Relaxed surfaces of NiSn7Ga16O40 (Pmm2)

Miller indices refer to the conventional cell with roughly a = 10.1 Å, b = 7.4 Å, c = 9.9 Å. A slab's termination, or an adsorbate's site, needn't be the most stable one. Unless it was free, the lattice is the bulk crystal's, which may come from another functional.

A (021) slab (48 Ga, 3 Ni, 120 O and 21 Sn atoms), relaxed in r2SCAN with the first 76 atoms held:
192
Lattice="10.0792 0 0 0 21.2154 0 0 0 25.0061" pbc="T T F"
O 0 0.534 10.593
O 0 5.597 10.629
O 0 11.091 10.612
O 0 16.241 10.724
O 3.22 5.08 10.871
O 6.859 5.08 10.871
O 3.225 10.358 10.887
O 6.854 10.358 10.887
O 3.22 15.692 10.882
O 6.859 15.692 10.882
O 3.287 20.962 10.888
O 6.792 20.962 10.888
O 1.785 1.511 12.195
O 8.294 1.511 12.195
O 1.712 6.814 12.217
O 8.367 6.814 12.217
O 1.785 12.132 12.233
O 8.294 12.132 12.233
O 1.58 17.438 12.211
O 8.499 17.438 12.211
O 5.04 0.785 12.493
O 5.04 6.07 12.496
O 5.04 11.39 12.486
O 5.04 16.685 12.493
Sn 0 0.396 12.632
Sn 0 11.006 12.637
Ni 0 16.374 12.61
Sn 0 5.609 12.669
Ga 3.107 5.171 12.833
Ga 6.972 5.171 12.833
Ga 3.041 15.818 12.818
Ga 7.038 15.818 12.818
Ga 3.098 21.078 12.809
Ga 6.981 21.078 12.809
Ga 3.098 10.487 12.854
Ga 6.981 10.487 12.854
O 1.415 4.339 13.145
O 8.664 4.339 13.145
O 1.375 9.679 13.139
O 8.704 9.679 13.139
O 1.305 15.108 13.085
O 8.775 15.108 13.085
O 1.375 20.282 13.126
O 8.704 20.282 13.126
O 3.618 19.383 13.446
O 6.461 19.383 13.446
O 3.667 3.495 13.462
O 6.412 3.495 13.462
O 3.618 8.791 13.49
O 6.461 8.791 13.49
O 3.603 14.131 13.451
O 6.476 14.131 13.451
Ga 1.848 13.387 13.731
Ga 8.232 13.387 13.731
Ga 1.954 2.663 13.774
Ga 8.125 2.663 13.774
Ga 1.864 7.968 13.779
Ga 8.216 7.968 13.779
Ga 1.864 18.572 13.77
Ga 8.216 18.572 13.77
Sn 5.04 12.813 13.946
Sn 5.04 18.098 13.945
Sn 5.04 2.168 13.96
Sn 5.04 7.496 13.959
O 0 1.792 14.101
O 0 12.45 14.082
O 0 17.514 14.118
O 0 6.942 14.213
O 3.225 1.06 14.376
O 6.854 1.06 14.376
O 3.22 6.393 14.371
O 6.859 6.393 14.371
O 3.287 11.663 14.377
O 6.792 11.663 14.377
O 3.22 16.997 14.36
O 6.859 16.997 14.36
O 9.067 15.872 7.852
O 1.793 0.004 8.735
O 8.283 0.012 8.739
O 1.818 10.558 8.711
O 8.31 10.627 8.718
O 7.872 16.074 8.673
O 1.626 5.255 8.766
O 8.448 5.257 8.768
O 1.894 15.888 8.763
O 5.038 4.561 8.997
O 5.047 9.836 9.032
O 5.03 15.176 9.046
O 5.041 20.488 8.977
Sn 0 9.641 9.154
Sn 0.14 14.882 9.173
Sn 10.072 20.268 9.152
Ni 10.077 4.269 9.295
Ga 3.047 3.92 9.387
Ga 7.031 3.92 9.39
Ga 3.123 9.147 9.429
Ga 6.943 9.161 9.43
O 1.469 13.459 9.389
Ga 3.195 14.494 9.415
Ga 6.872 14.482 9.437
Ga 3.136 19.812 9.418
Ga 6.921 19.816 9.416
O 1.319 3.018 9.545
O 8.758 3.018 9.545
O 8.686 8.26 9.52
O 1.373 18.867 9.521
O 8.679 18.855 9.466
O 1.357 8.259 9.61
O 8.668 13.676 9.582
O 3.599 2.143 9.828
O 6.477 2.146 9.831
O 3.603 7.385 9.806
O 6.464 7.398 9.85
O 6.456 12.705 9.825
O 3.683 12.739 9.935
O 3.613 18.058 9.915
O 6.446 18.103 10.054
Ga 1.877 1.346 10.191
Ga 8.197 1.347 10.194
Ga 1.841 6.534 10.192
Ga 8.227 6.543 10.187
Ga 1.971 11.855 10.197
Ga 8.19 11.935 10.177
Ga 1.882 17.191 10.22
Sn 5.039 0.831 10.342
Sn 5.037 6.084 10.334
Ga 8.189 17.239 10.286
Sn 5.062 11.375 10.372
Sn 5.032 16.743 10.397
O 1.815 2.838 15.688
O 8.265 2.837 15.688
O 1.813 13.436 15.666
O 8.266 13.436 15.666
O 1.778 18.743 15.669
O 8.301 18.742 15.669
O 1.566 8.099 15.754
O 8.514 8.1 15.753
O 5.04 2.158 15.99
O 5.036 7.435 15.979
O 5.041 12.849 15.968
O 5.04 18.05 15.975
Sn 0.001 1.782 16.19
Ni 0.003 6.881 16.203
Sn 0.001 12.381 16.191
Sn 0 17.659 16.196
Ga 3.014 6.575 16.33
Ga 7.071 6.574 16.329
Ga 3.142 11.999 16.31
Ga 6.937 12 16.31
Ga 3.116 1.314 16.381
Ga 6.964 1.313 16.381
Ga 3.114 17.225 16.36
Ga 6.966 17.226 16.361
O 1.402 0.477 16.756
O 8.679 0.476 16.755
O 1.334 5.795 16.796
O 8.75 5.793 16.79
O 1.407 11.05 16.761
O 8.673 11.05 16.758
O 1.409 16.378 16.785
O 8.67 16.379 16.788
Ga 2.169 9.373 16.897
Ga 7.911 9.373 16.896
O 3.761 10.306 16.875
O 6.32 10.309 16.89
O 3.622 4.981 17.09
O 6.462 4.981 17.09
O 3.646 15.561 17.075
O 6.432 15.56 17.069
O 3.644 20.86 17.07
O 6.436 20.86 17.07
Ga 1.863 4.009 17.17
Ga 8.219 4.009 17.169
Ga 1.9 14.619 17.162
Ga 8.179 14.62 17.161
Ga 1.882 19.916 17.153
Ga 8.198 19.916 17.153
Sn 5.041 3.589 17.428
Sn 5.04 8.848 17.383
Sn 5.04 19.48 17.422
O 0.001 13.907 17.544
Sn 5.04 14.205 17.461
O 0.001 3.313 17.568
O 0 19.222 17.555
O 3.22 7.992 17.811
O 6.859 7.989 17.806
O 3.235 18.515 17.847
O 6.845 18.515 17.848
O 3.246 2.629 17.873
O 6.835 2.628 17.873
O 3.237 13.208 17.863
O 6.844 13.21 17.864

A (021) slab (48 Ga, 3 Ni, 120 O and 21 Sn atoms), relaxed in r2SCAN with the first 64 atoms held:
192
Lattice="10.0792 0 0 0 21.2154 0 0 0 23.4397" pbc="T T F"
O 1.58 5.521 10.644
O 8.499 5.521 10.644
O 1.785 10.809 10.629
O 8.294 10.809 10.629
O 1.785 0.216 10.666
O 8.294 0.216 10.666
O 1.712 16.112 10.65
O 8.367 16.112 10.65
O 5.04 4.769 10.927
O 5.04 10.083 10.927
O 5.04 15.369 10.929
O 5.04 20.688 10.919
Ni 0 4.457 11.044
Sn 0 9.695 11.066
Sn 0 14.907 11.102
Sn 0 20.304 11.07
Ga 3.098 9.161 11.243
Ga 6.981 9.161 11.243
Ga 3.041 3.902 11.252
Ga 7.038 3.902 11.252
Ga 3.107 14.47 11.267
Ga 6.972 14.47 11.267
Ga 3.098 19.786 11.288
Ga 6.981 19.786 11.288
O 1.305 3.192 11.518
O 8.775 3.192 11.518
O 1.375 8.365 11.56
O 8.704 8.365 11.56
O 1.415 13.637 11.579
O 8.664 13.637 11.579
O 1.375 18.978 11.573
O 8.704 18.978 11.573
O 3.603 2.214 11.885
O 6.476 2.214 11.885
O 3.618 7.466 11.88
O 6.461 7.466 11.88
O 3.667 12.794 11.896
O 6.412 12.794 11.896
O 3.618 18.09 11.923
O 6.461 18.09 11.923
Ga 1.848 1.47 12.164
Ga 8.232 1.47 12.164
Ga 1.864 6.655 12.204
Ga 8.216 6.655 12.204
Ga 1.954 11.961 12.208
Ga 8.125 11.961 12.208
Ga 1.864 17.266 12.213
Ga 8.216 17.266 12.213
Sn 5.04 0.896 12.379
Sn 5.04 6.182 12.378
Sn 5.04 11.467 12.393
Sn 5.04 16.795 12.393
O 0 0.534 12.516
O 0 11.091 12.535
O 0 5.597 12.551
O 0 16.241 12.647
O 3.22 5.08 12.794
O 6.859 5.08 12.794
O 3.225 10.358 12.809
O 6.854 10.358 12.809
O 3.22 15.692 12.804
O 6.859 15.692 12.804
O 3.287 20.962 12.811
O 6.792 20.962 12.811
O 1.762 3.965 7.203
O 8.317 3.965 7.203
O 1.795 9.279 7.165
O 8.284 9.279 7.165
O 1.813 19.847 7.166
O 8.266 19.847 7.166
O 1.619 14.512 7.25
O 8.46 14.512 7.25
O 5.04 3.237 7.526
O 5.04 8.538 7.481
O 5.04 13.834 7.501
O 5.04 19.116 7.524
Sn 0 8.306 7.565
Sn 0 18.905 7.59
Sn 0 2.958 7.654
Ni 0 13.553 7.799
O 1.409 1.579 7.918
O 8.671 1.579 7.918
Ga 3.133 2.555 7.91
Ga 6.946 2.555 7.91
O 1.384 6.911 7.92
O 8.695 6.911 7.92
Ga 3.133 7.863 7.885
Ga 6.946 7.863 7.885
Ga 3.059 13.181 7.896
Ga 7.02 13.181 7.896
Ga 3.128 18.445 7.901
Ga 6.951 18.445 7.901
O 1.306 12.291 8.037
O 8.773 12.291 8.037
O 1.375 17.52 7.994
O 8.705 17.52 7.994
O 3.642 0.786 8.329
O 6.437 0.786 8.329
O 3.594 11.407 8.258
O 6.485 11.407 8.258
O 3.61 16.661 8.274
O 6.469 16.661 8.274
O 3.608 6.105 8.375
O 6.471 6.105 8.375
Ga 1.877 10.584 8.65
Ga 8.202 10.584 8.65
Ga 1.868 15.835 8.648
Ga 8.211 15.835 8.648
Ga 1.86 5.248 8.681
Ga 8.22 5.248 8.681
Ga 1.929 21.15 8.657
Ga 8.15 21.15 8.657
Sn 5.04 10.109 8.806
Sn 5.04 15.371 8.82
Sn 5.04 20.674 8.844
Sn 5.04 4.798 8.851
O 0 9.706 9.037
O 0 14.874 9.043
O 0 20.328 9.04
O 0 4.27 9.186
O 3.233 9.047 9.349
O 6.846 9.047 9.349
O 3.199 3.756 9.372
O 6.88 3.756 9.372
O 3.211 14.343 9.374
O 6.868 14.343 9.374
O 3.206 19.63 9.378
O 6.873 19.63 9.378
O 1.804 1.536 14.08
O 8.275 1.536 14.08
O 1.761 6.837 14.093
O 8.318 6.837 14.093
O 1.805 12.162 14.11
O 8.274 12.162 14.11
O 1.559 17.48 14.085
O 8.52 17.48 14.085
O 5.04 0.864 14.404
O 5.04 6.141 14.403
O 5.04 11.471 14.412
O 5.04 16.752 14.402
Sn 0 0.485 14.634
Sn 0 11.11 14.635
Ni 0 16.46 14.571
Sn 0 5.741 14.651
Ga 3.12 5.297 14.807
Ga 6.959 5.297 14.807
Ga 3.12 10.641 14.842
Ga 6.959 10.641 14.842
Ga 3.047 15.945 14.776
Ga 7.032 15.945 14.776
Ga 3.115 21.199 14.775
Ga 6.965 21.199 14.775
O 1.321 15.216 15.103
O 8.758 15.216 15.103
O 1.418 4.47 15.224
O 8.661 4.47 15.224
O 1.401 9.805 15.199
O 8.678 9.805 15.199
O 1.388 20.372 15.173
O 8.691 20.372 15.173
O 3.659 3.631 15.48
O 6.421 3.631 15.48
O 3.642 8.952 15.484
O 6.437 8.952 15.484
Ga 1.832 13.413 15.527
Ga 8.247 13.413 15.527
O 3.596 14.29 15.47
O 6.483 14.29 15.47
O 3.627 19.542 15.473
O 6.452 19.542 15.473
Ga 1.908 2.688 15.584
Ga 8.171 2.688 15.584
Ga 1.878 8.014 15.573
Ga 8.201 8.014 15.573
Ga 1.827 18.576 15.596
Ga 8.253 18.576 15.596
Sn 5.04 7.573 15.846
Sn 5.04 18.186 15.816
Sn 5.04 2.246 15.866
Sn 5.04 12.91 15.853
O 0 2.023 15.977
O 0 7.327 15.987
O 0 12.71 15.955
O 0 17.773 16.054
O 3.205 17.222 16.228
O 6.874 17.222 16.228
O 3.226 1.288 16.28
O 6.853 1.288 16.28
O 3.235 6.61 16.269
O 6.844 6.61 16.269
O 3.255 11.952 16.293
O 6.824 11.952 16.293

A (010) slab (32 Ga, 2 Ni, 80 O and 14 Sn atoms), relaxed in r2SCAN with the first 64 atoms held:
128
Lattice="9.9316 0 0 0 10.0792 0 0 0 27.3731" pbc="T T F"
O 2.28 0 10.866
Sn 8.135 0 10.866
O 9.492 1.415 10.866
O 6.848 1.712 10.866
Ga 1.351 1.954 10.866
Ga 8.603 3.107 10.866
O 3.062 3.225 10.866
O 0.461 3.667 10.866
Sn 1.878 5.04 10.866
O 7.642 5.04 10.866
O 0.461 6.412 10.866
O 3.062 6.854 10.866
Ga 8.603 6.972 10.866
Ga 1.351 8.125 10.866
O 6.848 8.367 10.866
O 9.492 8.664 10.866
Sn 3.071 0 12.732
O 4.49 1.375 12.736
O 1.874 1.785 12.749
Ga 6.317 1.864 12.734
O 7.999 3.22 12.735
O 2.659 5.04 12.725
Sn 6.822 5.04 12.737
O 7.999 6.859 12.735
Ga 6.317 8.216 12.734
O 1.874 8.294 12.749
O 4.49 8.704 12.736
O 7.429 0 12.78
Ga 3.633 3.098 12.754
O 5.444 3.618 12.753
O 5.444 6.461 12.753
Ga 3.633 6.981 12.754
O 2.226 0 14.593
Ni 7.968 0 14.593
O 9.319 1.305 14.593
O 6.831 1.58 14.593
Ga 1.226 1.848 14.593
Ga 8.561 3.041 14.593
O 3.067 3.287 14.593
O 0.431 3.603 14.593
Sn 1.839 5.04 14.593
O 7.635 5.04 14.593
O 0.431 6.476 14.593
O 3.067 6.792 14.593
Ga 8.561 7.038 14.593
Ga 1.226 8.232 14.593
O 6.831 8.499 14.593
O 9.319 8.775 14.593
O 7.429 0 16.405
O 4.49 1.375 16.449
O 1.874 1.785 16.436
Ga 3.633 3.098 16.432
O 7.999 3.22 16.45
O 5.444 3.618 16.432
Sn 6.822 5.04 16.448
O 5.444 6.461 16.432
O 7.999 6.859 16.45
Ga 3.633 6.981 16.432
O 1.874 8.294 16.436
O 4.49 8.704 16.449
Sn 3.071 0 16.453
Ga 6.317 1.864 16.451
O 2.659 5.04 16.46
Ga 6.317 8.216 16.451
O 0.357 3.583 6.874
O 0.357 6.496 6.874
O 2.104 0 7.087
O 9.427 1.32 7.093
O 2.846 3.251 7.091
Sn 1.772 5.04 7.134
O 7.764 5.04 7.112
O 2.846 6.828 7.091
O 9.427 8.759 7.093
O 7.057 1.614 7.164
Ga 1.318 1.859 7.237
Ga 8.506 3.062 7.248
Ga 8.506 7.017 7.248
Ga 1.318 8.22 7.237
O 7.057 8.465 7.164
Ni 8.157 0 7.324
Sn 3.047 0 8.923
O 4.468 1.388 8.918
Ga 6.298 1.873 8.946
Ga 3.609 3.117 8.927
O 5.439 3.624 8.905
Sn 6.849 5.04 8.923
O 5.439 6.455 8.905
Ga 3.609 6.963 8.927
Ga 6.298 8.206 8.946
O 4.468 8.692 8.918
O 7.37 0 8.953
O 1.872 1.803 9.032
O 2.631 5.04 8.986
O 1.872 8.276 9.032
O 8.025 3.229 9.057
O 8.025 6.85 9.057
O 2.305 0 18.334
O 6.826 1.735 18.279
O 3.096 3.218 18.277
O 7.643 5.04 18.304
O 3.096 6.862 18.277
O 6.826 8.344 18.279
Sn 8.078 0 18.388
O 9.471 1.409 18.43
Ga 1.358 1.927 18.372
Ga 8.607 3.124 18.354
O 0.491 3.652 18.381
Sn 1.916 5.04 18.389
O 0.491 6.427 18.381
Ga 8.607 6.955 18.354
Ga 1.358 8.153 18.372
O 9.471 8.67 18.43
Ga 6.361 1.865 20.104
Ga 3.603 3.14 20.098
Ga 3.603 6.939 20.098
Ga 6.361 8.214 20.104
Sn 3.13 0 20.189
O 2.077 1.802 20.235
O 7.873 3.237 20.193
O 2.838 5.04 20.216
Sn 6.813 5.04 20.157
O 7.873 6.842 20.193
O 2.077 8.277 20.235
O 7.156 0 20.25
O 4.56 1.397 20.419
O 5.399 3.63 20.388
O 5.399 6.449 20.388
O 4.56 8.682 20.419

A (101) slab (32 Ga, 2 Ni, 80 O and 14 Sn atoms), relaxed in r2SCAN with the first 48 atoms held:
128
Lattice="7.4527 0 0 0 14.1502 0 0 0 28.7494" pbc="T T F"
O 0 3.669 11.529
O 3.726 3.587 11.634
O 1.84 1.244 11.971
O 5.613 1.244 11.971
Ga 0 9.147 12.205
Ga 3.726 9.311 12.219
O 3.726 11.417 12.546
O 0 11.465 12.506
O 1.843 9.558 12.711
O 5.609 9.558 12.711
Ga 1.839 11.728 13.042
Ga 5.614 11.728 13.042
O 0 5.612 13.108
O 3.726 5.654 13.309
O 1.857 3.321 13.512
O 5.595 3.321 13.512
Ga 0 3.843 13.786
Ga 3.726 3.825 13.863
Sn 1.856 1.198 13.95
Sn 5.597 1.198 13.95
O 1.84 13.369 13.967
O 5.613 13.369 13.967
O 0 8.533 14.214
O 3.726 8.571 14.253
O 0 1.769 14.53
O 3.726 1.774 14.535
Ga 0 6.515 14.798
Sn 1.861 9.126 14.816
Sn 5.592 9.126 14.816
O 1.856 11.101 14.862
O 5.596 11.101 14.862
Ga 3.726 6.527 14.962
O 1.843 7.015 15.216
O 5.609 7.015 15.216
O 0 4.707 15.464
O 3.726 4.683 15.531
Ga 1.858 12.732 15.82
Ga 5.594 12.732 15.82
O 1.857 0.728 16.066
O 5.595 0.728 16.066
O 3.726 12.997 16.305
O 0 12.891 16.385
Ga 0 0.995 16.592
Ga 3.726 1.072 16.575
O 1.856 9.143 16.792
O 5.596 9.143 16.792
O 0 6.782 17.12
O 3.726 6.823 17.073
O 0 2 7.087
O 3.726 1.739 7.303
O 1.96 4.39 7.622
O 5.492 4.39 7.622
Sn 1.822 2.448 7.776
Sn 5.63 2.448 7.776
O 1.771 0.257 8.032
O 5.681 0.257 8.032
Ga 3.726 14.006 8.026
Ga 0 13.761 8.113
O 3.726 12.184 8.212
O 0 11.962 8.368
Ga 1.856 5.705 8.858
Ga 5.596 5.705 8.858
O 1.82 7.656 8.89
O 5.632 7.656 8.89
O 3.726 5.998 9.302
O 0 5.774 9.38
Ga 0 8.012 9.529
Ga 3.726 8.09 9.496
O 1.845 2.263 9.739
O 5.608 2.263 9.739
O 3.726 0.012 9.994
O 0 14.069 10.068
O 3.726 9.855 10.246
Sn 3.726 11.854 10.161
Ga 1.852 0.405 10.329
Ga 5.601 0.405 10.329
Sn 0 11.774 10.328
O 0 9.745 10.363
O 1.813 5.205 10.919
O 5.64 5.205 10.919
O 1.89 12.425 10.88
O 5.562 12.425 10.88
Ni 0 5.563 11.266
O 0 7.43 11.311
O 3.726 7.671 11.346
Ga 1.859 3.125 11.396
Ga 5.594 3.125 11.396
Sn 3.726 5.704 11.379
O 3.726 2.718 17.449
Ga 1.84 7.296 17.365
Ga 5.613 7.296 17.365
O 0 2.687 17.471
Sn 0 4.689 17.458
Sn 3.726 4.697 17.483
O 1.877 5.249 18.017
O 5.575 5.249 18.017
O 1.851 12.166 18.004
O 5.602 12.166 18.004
Ni 0 12.574 18.336
O 0 0.345 18.386
Ga 1.856 10.042 18.409
Ga 5.596 10.042 18.409
O 3.726 0.525 18.52
O 0 10.635 18.56
Sn 3.726 12.707 18.689
O 3.726 10.404 18.767
O 1.782 8.171 19.017
O 5.67 8.171 19.017
Ga 0 2.083 19.285
Ga 3.726 2.243 19.306
O 3.726 4.235 19.592
O 0 4.42 19.561
O 1.807 2.576 19.901
O 5.645 2.576 19.901
Ga 1.843 4.554 20.045
Ga 5.61 4.554 20.045
O 0 12.629 20.158
Ga 0 10.874 20.572
O 3.726 12.318 20.633
O 1.711 10.129 20.706
O 5.741 10.129 20.706
Ga 3.726 10.502 20.745
Sn 1.798 7.914 20.974
Sn 5.655 7.914 20.974
O 2.011 5.979 21.15
O 5.441 5.979 21.15
O 3.726 8.657 21.41
O 0 8.244 21.751

A (011) slab (32 Ga, 2 Ni, 80 O and 14 Sn atoms), relaxed in r2SCAN with the first 52 atoms held:
128
Lattice="10.0792 0 0 0 12.4169 0 0 0 26.9206" pbc="T T F"
Ga 3.107 7.773 11.184
Ga 6.972 7.773 11.184
Ga 1.864 10.722 11.306
Ga 8.216 10.722 11.306
O 1.785 4.08 11.6
O 8.294 4.08 11.6
Sn 5.04 10.32 11.611
O 1.415 7.061 11.718
O 8.664 7.061 11.718
O 0 9.86 12.011
O 5.04 3.467 12.09
Sn 0 3.133 12.333
O 3.667 6.341 12.258
O 6.412 6.341 12.258
O 3.22 9.377 12.316
O 6.859 9.377 12.316
Ga 3.098 2.671 12.652
Ga 6.981 2.671 12.652
Ga 1.954 5.629 12.792
Ga 8.125 5.629 12.792
Sn 5.04 5.207 13.109
O 1.58 11.426 13.101
O 8.499 11.426 13.101
O 1.375 1.996 13.181
O 8.704 1.996 13.181
O 0 4.886 13.35
O 5.04 10.783 13.583
O 3.618 1.223 13.74
O 6.461 1.223 13.74
O 3.225 4.26 13.82
O 6.854 4.26 13.82
Ni 0 10.517 13.783
Ga 3.041 10.043 14.139
Ga 7.038 10.043 14.139
Ga 1.864 0.536 14.279
Ga 8.216 0.536 14.279
Sn 5.04 0.131 14.579
O 1.785 6.341 14.613
O 8.294 6.341 14.613
O 1.305 9.436 14.594
O 8.775 9.436 14.594
O 0 12.035 14.91
O 5.04 5.699 15.064
O 3.603 8.601 15.221
O 6.476 8.601 15.221
Sn 0 5.373 15.317
O 3.22 11.607 15.288
O 6.859 11.607 15.288
Ga 3.098 4.937 15.672
Ga 6.981 4.937 15.672
Ga 1.848 7.966 15.698
Ga 8.232 7.966 15.698
O 1.592 6.731 7.297
O 8.487 6.731 7.297
O 5.04 6.169 7.747
O 3.459 9.082 7.708
O 6.62 9.082 7.708
Ni 0 5.955 8.087
Ga 3.119 5.587 8.299
Ga 6.96 5.587 8.299
Sn 5.04 8.126 8.421
Ga 2.009 8.223 8.41
Ga 8.07 8.223 8.41
O 1.797 1.692 8.677
O 8.282 1.692 8.677
O 1.327 4.807 8.659
O 8.753 4.807 8.659
O 0 7.568 8.922
O 3.608 3.99 9.146
O 6.471 3.99 9.146
O 5.04 1.042 9.195
Sn 0 0.875 9.322
O 3.199 7.061 9.449
O 6.88 7.061 9.449
Ga 1.875 3.351 9.743
Ga 8.204 3.351 9.743
Ga 3.134 0.529 9.758
Ga 6.945 0.529 9.758
Sn 5.04 2.905 10.049
O 1.675 9.162 10.098
O 8.404 9.162 10.098
O 1.383 12.065 10.077
O 8.696 12.065 10.077
O 0 2.613 10.37
O 5.04 8.596 10.51
O 3.604 11.458 10.817
O 6.476 11.458 10.817
O 3.233 2.055 10.86
O 6.846 2.055 10.86
Sn 0 8.156 10.918
O 1.763 1.2 16.058
O 8.316 1.2 16.058
Sn 5.04 7.47 16.057
O 1.39 4.248 16.2
O 8.689 4.248 16.2
O 0 7.134 16.396
O 5.04 0.615 16.546
O 3.639 3.558 16.812
O 6.44 3.558 16.812
O 3.319 6.497 16.823
O 6.76 6.497 16.823
Sn 0 0.313 16.889
Ga 1.872 2.715 17.19
Ga 8.207 2.715 17.19
Ga 3.12 12.334 17.172
Ga 6.959 12.334 17.172
O 1.84 8.629 17.466
O 8.239 8.629 17.466
Sn 5.04 2.361 17.577
O 0 2.184 17.767
O 1.41 11.687 17.815
O 8.669 11.687 17.815
O 5.04 7.954 18.063
O 3.233 1.56 18.243
O 6.847 1.56 18.243
O 3.652 10.931 18.287
O 6.428 10.931 18.287
Ga 2.984 7.413 18.49
Ga 7.095 7.413 18.49
Sn 0 7.529 18.5
Ga 1.864 10.082 18.652
Ga 8.215 10.082 18.652
Sn 5.04 9.727 19.058
O 1.553 6.535 19.188
O 8.526 6.535 19.188
O 0 9.487 19.2
O 3.232 8.919 19.719
O 6.847 8.919 19.719
